Relaxed structures from a DFT study of MoF2 adsorbed on Mo(110) precovered with 8.0 N per nm²

They can include metastable forms and reference structures, such as a clean host or a free molecule. Learned potentials proposed many of the starting structures, and made any amorphous part.

A slab (F2Mo65N9), relaxed in rev-vdW-DF2 with the first 32 atoms held:
76
Lattice="10.9074 0 0 -3.6358 10.2836 0 0 0 25" pbc="T T F"
Mo 0 0 6
Mo 2.727 0 6
Mo 5.454 0 6
Mo 8.181 0 6
Mo -0.909 2.571 6
Mo 1.818 2.571 6
Mo 4.545 2.571 6
Mo 7.272 2.571 6
Mo -1.818 5.142 6
Mo 0.909 5.142 6
Mo 3.636 5.142 6
Mo 6.363 5.142 6
Mo -2.727 7.713 6
Mo 0 7.713 6
Mo 2.727 7.713 6
Mo 5.454 7.713 6
Mo 0.909 1.285 8.226
Mo 3.636 1.285 8.226
Mo 6.363 1.285 8.226
Mo 9.089 1.285 8.226
Mo 0 3.856 8.226
Mo 2.727 3.856 8.226
Mo 5.454 3.856 8.226
Mo 8.181 3.856 8.226
Mo -0.909 6.427 8.226
Mo 1.818 6.427 8.226
Mo 4.545 6.427 8.226
Mo 7.272 6.427 8.226
Mo -1.818 8.998 8.226
Mo 0.909 8.998 8.226
Mo 3.636 8.998 8.226
Mo 6.363 8.998 8.226
Mo 5.432 0.048 10.439
Mo 4.553 2.572 10.433
Mo 7.274 2.565 10.443
Mo 9.979 2.571 10.448
Mo 3.632 5.157 10.445
Mo 6.356 5.157 10.438
Mo 0.004 7.715 10.392
Mo 4.546 10.279 10.432
Mo 1.82 2.543 10.485
Mo 9.096 5.118 10.455
Mo 0.9 5.163 10.499
Mo -2.709 7.709 10.466
Mo 2.72 7.723 10.506
Mo 5.456 7.715 10.464
Mo -3.582 10.247 10.482
Mo -0.894 10.265 10.554
Mo 9.167 1.179 12.523
Mo 3.617 9.085 12.542
Mo 3.607 1.524 12.641
Mo 0.12 3.624 12.589
Mo 5.471 3.894 12.608
Mo 7.292 6.349 12.612
Mo 2.904 4.212 12.688
Mo 1.642 6.66 12.705
Mo -1.633 8.662 12.728
Mo 6.433 1.411 12.845
N 1.852 2.549 12.81
Mo 8.148 3.781 12.758
Mo -1.033 6.047 12.773
Mo 4.549 6.56 12.827
Mo 1.02 9.307 12.757
Mo 0.785 0.893 12.924
Mo 6.371 8.876 12.879
N 0.011 7.675 13.393
N 4.933 0.62 13.829
N 6.546 4.999 13.761
N 3.005 5.779 13.8
N 4.861 8.228 13.854
N -2.968 9.468 13.875
N 7.958 2.041 14.017
N -1.165 4.439 14.003
Mo 9.563 2.71 14.823
F 0.349 1.643 15.068
F 9.478 2.76 16.701

A slab (F2Mo65N9), relaxed in rev-vdW-DF2 with the first 32 atoms held:
76
Lattice="10.9074 0 0 -3.6358 10.2836 0 0 0 25" pbc="T T F"
Mo 0 0 6
Mo 2.727 0 6
Mo 5.454 0 6
Mo 8.181 0 6
Mo -0.909 2.571 6
Mo 1.818 2.571 6
Mo 4.545 2.571 6
Mo 7.272 2.571 6
Mo -1.818 5.142 6
Mo 0.909 5.142 6
Mo 3.636 5.142 6
Mo 6.363 5.142 6
Mo -2.727 7.713 6
Mo 0 7.713 6
Mo 2.727 7.713 6
Mo 5.454 7.713 6
Mo 0.909 1.285 8.226
Mo 3.636 1.285 8.226
Mo 6.363 1.285 8.226
Mo 9.089 1.285 8.226
Mo 0 3.856 8.226
Mo 2.727 3.856 8.226
Mo 5.454 3.856 8.226
Mo 8.181 3.856 8.226
Mo -0.909 6.427 8.226
Mo 1.818 6.427 8.226
Mo 4.545 6.427 8.226
Mo 7.272 6.427 8.226
Mo -1.818 8.998 8.226
Mo 0.909 8.998 8.226
Mo 3.636 8.998 8.226
Mo 6.363 8.998 8.226
Mo 0.004 0.005 10.395
Mo 1.791 2.621 10.435
Mo 4.544 2.565 10.435
Mo 0.893 5.142 10.449
Mo 3.637 5.133 10.443
Mo 9.089 5.12 10.407
Mo 0.002 7.743 10.428
Mo 2.72 7.724 10.437
Mo 2.717 0.006 10.503
Mo 5.455 0.007 10.453
Mo 8.199 0.001 10.462
Mo 7.321 2.533 10.48
Mo 6.365 5.134 10.472
Mo 5.466 7.684 10.459
Mo 8.176 7.721 10.514
Mo -0.909 2.577 10.579
Mo 3.61 1.365 12.545
Mo 5.517 3.753 12.519
Mo 7.446 6.178 12.642
Mo 1.826 6.455 12.597
Mo 3.653 8.916 12.607
Mo 9.271 0.934 12.728
Mo 1.012 1.589 12.744
Mo -0.094 4.11 12.703
Mo 4.505 6.348 12.75
Mo -0.789 6.748 12.678
Mo -1.986 9.224 12.71
Mo 2.767 3.981 12.836
Mo 6.235 8.594 12.781
Mo 0.906 9.111 12.807
Mo 6.369 1.171 12.866
Mo 8.075 3.486 12.94
N -1.754 5.125 13.253
N 7.285 10.229 13.376
N 2.893 7.565 13.749
N 4.861 0.505 13.836
N 1.269 3.184 13.82
N -0.617 8.321 13.785
N 7.936 1.769 13.859
N 4.287 4.604 14.009
N 6.098 6.984 14.009
Mo 5.867 5.275 14.852
F 7.448 4.13 15.178
F 5.641 5.402 16.715

A slab (F2Mo65N9), relaxed in rev-vdW-DF2 with the first 32 atoms held:
76
Lattice="10.9074 0 0 -3.6358 10.2836 0 0 0 25" pbc="T T F"
Mo 0 0 6
Mo 2.727 0 6
Mo 5.454 0 6
Mo 8.181 0 6
Mo -0.909 2.571 6
Mo 1.818 2.571 6
Mo 4.545 2.571 6
Mo 7.272 2.571 6
Mo -1.818 5.142 6
Mo 0.909 5.142 6
Mo 3.636 5.142 6
Mo 6.363 5.142 6
Mo -2.727 7.713 6
Mo 0 7.713 6
Mo 2.727 7.713 6
Mo 5.454 7.713 6
Mo 0.909 1.285 8.226
Mo 3.636 1.285 8.226
Mo 6.363 1.285 8.226
Mo 9.089 1.285 8.226
Mo 0 3.856 8.226
Mo 2.727 3.856 8.226
Mo 5.454 3.856 8.226
Mo 8.181 3.856 8.226
Mo -0.909 6.427 8.226
Mo 1.818 6.427 8.226
Mo 4.545 6.427 8.226
Mo 7.272 6.427 8.226
Mo -1.818 8.998 8.226
Mo 0.909 8.998 8.226
Mo 3.636 8.998 8.226
Mo 6.363 8.998 8.226
Mo 5.434 0.061 10.412
Mo 4.538 2.576 10.431
Mo 9.963 2.575 10.448
Mo 9.095 5.119 10.449
Mo 6.365 5.166 10.429
Mo 0.006 7.729 10.401
Mo 4.552 10.26 10.437
Mo 1.826 2.531 10.511
Mo 7.246 2.577 10.483
Mo 0.901 5.166 10.508
Mo 3.64 5.152 10.481
Mo -2.703 7.72 10.454
Mo 2.728 7.726 10.498
Mo 5.465 7.704 10.459
Mo -3.597 10.248 10.476
Mo -0.923 10.263 10.483
Mo 9.174 1.19 12.538
Mo 0.114 3.619 12.578
Mo 7.293 6.378 12.591
Mo 3.56 9.09 12.565
Mo 0.983 9.264 12.62
Mo 3.668 1.433 12.655
Mo 5.434 3.88 12.734
Mo 2.844 4.238 12.721
Mo 1.614 6.697 12.726
Mo -1.617 8.68 12.739
Mo 6.482 1.352 12.765
N 1.867 2.526 12.761
Mo 8.114 3.815 12.761
Mo -1.036 6.061 12.779
Mo 4.544 6.549 12.828
Mo 0.809 0.88 12.908
Mo 6.342 8.905 12.884
N -0.009 7.696 13.479
N 4.961 2.291 13.784
N 6.466 5.148 13.778
N 2.964 5.817 13.809
N 4.852 8.241 13.859
N -2.987 9.46 13.873
N 7.955 2.059 14.005
N -1.176 4.433 14
Mo 9.549 2.709 14.825
F 0.369 1.683 15.031
F 9.478 2.656 16.703

A slab (F2Mo65N9), relaxed in rev-vdW-DF2 with the first 32 atoms held:
76
Lattice="10.9074 0 0 -3.6358 10.2836 0 0 0 25" pbc="T T F"
Mo 0 0 6
Mo 2.727 0 6
Mo 5.454 0 6
Mo 8.181 0 6
Mo -0.909 2.571 6
Mo 1.818 2.571 6
Mo 4.545 2.571 6
Mo 7.272 2.571 6
Mo -1.818 5.142 6
Mo 0.909 5.142 6
Mo 3.636 5.142 6
Mo 6.363 5.142 6
Mo -2.727 7.713 6
Mo 0 7.713 6
Mo 2.727 7.713 6
Mo 5.454 7.713 6
Mo 0.909 1.285 8.226
Mo 3.636 1.285 8.226
Mo 6.363 1.285 8.226
Mo 9.089 1.285 8.226
Mo 0 3.856 8.226
Mo 2.727 3.856 8.226
Mo 5.454 3.856 8.226
Mo 8.181 3.856 8.226
Mo -0.909 6.427 8.226
Mo 1.818 6.427 8.226
Mo 4.545 6.427 8.226
Mo 7.272 6.427 8.226
Mo -1.818 8.998 8.226
Mo 0.909 8.998 8.226
Mo 3.636 8.998 8.226
Mo 6.363 8.998 8.226
Mo 5.433 0.04 10.447
Mo 8.183 0.004 10.432
Mo 4.541 2.563 10.44
Mo 7.262 2.568 10.446
Mo 9.977 2.563 10.429
Mo 6.354 5.152 10.446
Mo 0.014 7.7 10.396
Mo -3.582 10.252 10.434
Mo 1.807 2.541 10.473
Mo 3.627 5.144 10.452
Mo 9.087 5.126 10.458
Mo 0.898 5.155 10.508
Mo -2.711 7.735 10.476
Mo 2.73 7.72 10.508
Mo 5.46 7.711 10.463
Mo -0.898 10.257 10.514
Mo 9.265 1.166 12.538
Mo 3.659 9.083 12.543
Mo 3.562 1.467 12.606
Mo 0.093 3.553 12.591
Mo 5.457 3.863 12.612
Mo 7.297 6.358 12.614
N 1.752 2.357 12.733
Mo 2.849 4.118 12.683
Mo 1.681 6.65 12.686
Mo -1.635 8.791 12.704
Mo 8.123 3.781 12.76
Mo -1.029 6.062 12.756
Mo 4.55 6.534 12.817
Mo 1.071 9.338 12.769
Mo 6.471 1.407 12.879
Mo 6.415 8.949 12.874
N 0.006 7.713 13.239
N 6.462 5.057 13.746
N 4.956 0.645 13.837
Mo 0.562 1.112 13.796
N 3.012 5.7 13.77
N 4.926 8.201 13.824
N 8.029 2.024 14.011
N -1.2 4.507 13.954
N -2.951 9.441 13.96
Mo 9.611 2.781 14.844
F 0.031 1.256 15.734
F 9.678 3.411 16.622

A slab (Mo64N9), relaxed in rev-vdW-DF2 with the first 32 atoms held:
73
Lattice="10.9074 0 0 -3.6358 10.2836 0 0 0 25" pbc="T T F"
Mo 0 0 6
Mo 2.727 0 6
Mo 5.454 0 6
Mo 8.181 0 6
Mo -0.909 2.571 6
Mo 1.818 2.571 6
Mo 4.545 2.571 6
Mo 7.272 2.571 6
Mo -1.818 5.142 6
Mo 0.909 5.142 6
Mo 3.636 5.142 6
Mo 6.363 5.142 6
Mo -2.727 7.713 6
Mo 0 7.713 6
Mo 2.727 7.713 6
Mo 5.454 7.713 6
Mo 0.909 1.285 8.226
Mo 3.636 1.285 8.226
Mo 6.363 1.285 8.226
Mo 9.089 1.285 8.226
Mo 0 3.856 8.226
Mo 2.727 3.856 8.226
Mo 5.454 3.856 8.226
Mo 8.181 3.856 8.226
Mo -0.909 6.427 8.226
Mo 1.818 6.427 8.226
Mo 4.545 6.427 8.226
Mo 7.272 6.427 8.226
Mo -1.818 8.998 8.226
Mo 0.909 8.998 8.226
Mo 3.636 8.998 8.226
Mo 6.363 8.998 8.226
Mo 5.427 0.045 10.43
Mo 1.809 2.565 10.394
Mo 7.267 2.568 10.447
Mo 6.363 5.141 10.448
Mo 9.095 5.113 10.441
Mo 3.631 5.17 10.441
Mo 0.01 7.717 10.394
Mo 5.46 7.716 10.448
Mo -3.608 10.238 10.429
Mo 8.181 0 10.462
Mo -0.906 2.563 10.497
Mo 4.52 2.567 10.46
Mo 0.91 5.141 10.533
Mo -2.701 7.717 10.46
Mo 2.725 7.72 10.497
Mo 2.728 -0.001 10.555
Mo 9.12 1.213 12.545
Mo 3.608 9.068 12.546
Mo 5.441 3.901 12.607
Mo 7.287 6.379 12.607
Mo 0.8 0.958 12.732
Mo 3.464 1.569 12.733
Mo 0.155 3.603 12.727
Mo 2.835 4.159 12.699
Mo -1.013 6.123 12.698
Mo 1.667 6.678 12.726
Mo -1.643 8.712 12.732
Mo 1.022 9.324 12.733
Mo 6.349 1.39 12.845
Mo 8.175 3.764 12.825
Mo 4.554 6.518 12.825
Mo 6.379 8.892 12.846
N 1.8 2.573 13.381
N 0.022 7.707 13.381
N 6.365 5.14 13.741
N 4.816 0.652 13.816
N 7.846 2.065 13.827
N -1.196 4.531 13.797
N 3.017 5.75 13.797
N 4.883 8.216 13.828
N -2.995 9.629 13.815
